Relaxed structures: amorphous Si84La16 oxide

A learned potential made each cell by melting and quenching, and DFT then relaxed it at 0 K.

A cell of the glass, with its volume free (La6O67Si29), relaxed in r2SCAN+rVV10:
102
Lattice="11.5668 0 0 0 11.5668 0 0 0 11.5668" pbc="T T T"
O 7.675 0.583 0.106
O 1.031 2.829 0.206
O 6.729 9.783 0.548
Si 7.587 4.562 0.608
Si 1.383 7.981 0.675
O 0.576 0.314 0.83
Si 4.585 4.907 0.765
O 7.571 2.971 0.881
O 0.613 9.439 0.938
O 4.171 3.372 0.952
Si 6.764 8.219 1.032
O 6.152 5.114 1.114
Si 1.355 1.67 1.274
Si 7.183 1.468 1.352
O 8.821 5.202 1.406
O 0.367 6.952 1.447
O 2.893 1.247 1.497
O 5.586 1.274 1.554
O 5.257 7.934 1.574
O 2.661 8.181 1.682
O 3.727 5.801 1.771
Si 4.226 2.066 1.891
Si 3.926 7.352 2.217
O 7.796 7.917 2.199
O 7.906 1.036 2.746
O 0.704 2.01 2.7
O 10.225 3.634 2.939
Si 9.393 5 2.887
Si 0.018 7.154 3.019
La 11.391 10.81 3.276
O 10.294 6.229 3.378
O 4.141 2.427 3.457
O 11.023 8.586 3.496
Si 11.366 2.822 3.772
O 8.953 10.429 3.83
O 8.153 5.133 3.949
O 1.284 6.639 3.884
O 3.893 7.339 3.85
Si 7.88 0.04 4.048
O 6.342 11.111 4.348
O 10.523 1.558 4.435
O 6.478 3.182 4.351
La 8.585 8.086 4.354
Si 2.477 7.371 4.708
Si 4.942 2.831 4.809
O 0.591 3.669 4.829
O 2.062 8.893 4.926
O 1.261 11.278 4.869
Si 7.587 4.112 5.086
O 3.868 10.714 5.297
O 8.298 0.778 5.451
Si 5.25 11.455 5.496
O 8.869 3.285 5.641
O 4.24 4.053 5.563
O 5.08 1.47 5.72
Si 9.517 1.804 5.707
O 6.432 8.365 5.743
Si 2.287 10.331 5.678
O 2.746 6.547 6.05
O 6.939 4.857 6.337
La 2.048 4.235 6.475
O 9.272 7.656 6.54
La 5.086 6.353 6.627
O 10.394 1.69 7.034
O 5.946 10.834 6.981
Si 6.215 9.106 7.148
O 2.143 10.155 7.26
O 2.732 2.297 7.42
O 4.892 8.558 7.874
Si 8.976 8.233 7.99
O 7.557 9.079 8.024
O 6.808 1.508 8.143
O 3.639 5.392 8.185
O 10.077 9.375 8.413
Si 5.977 0.231 8.462
La 7.075 3.717 8.5
Si 10.169 1.929 8.642
O 4.384 0.474 8.659
Si 3.479 1.821 8.733
O 6.419 6.121 8.765
O 9.114 3.075 8.909
La 2.838 9.116 9.122
O 9.734 0.456 9.156
O 8.805 7.141 9.221
O 0.009 2.429 9.297
O 4.437 3.109 9.284
Si 3.596 4.544 9.519
Si 10.054 10.497 9.572
O 2.003 4.161 9.722
O 6.464 10.878 9.692
O 2.408 1.593 9.945
Si 7.456 6.54 9.918
Si 1.302 2.758 10.17
O 11.533 10.508 10.2
O 7.767 5.01 10.612
O 8.879 10.086 10.622
O 1.745 7.73 10.722
O 4.266 5.281 10.79
O 2.479 10.517 10.872
Si 7.431 10.698 11.003
O 6.972 7.421 11.175
Si 1.005 10.609 11.426
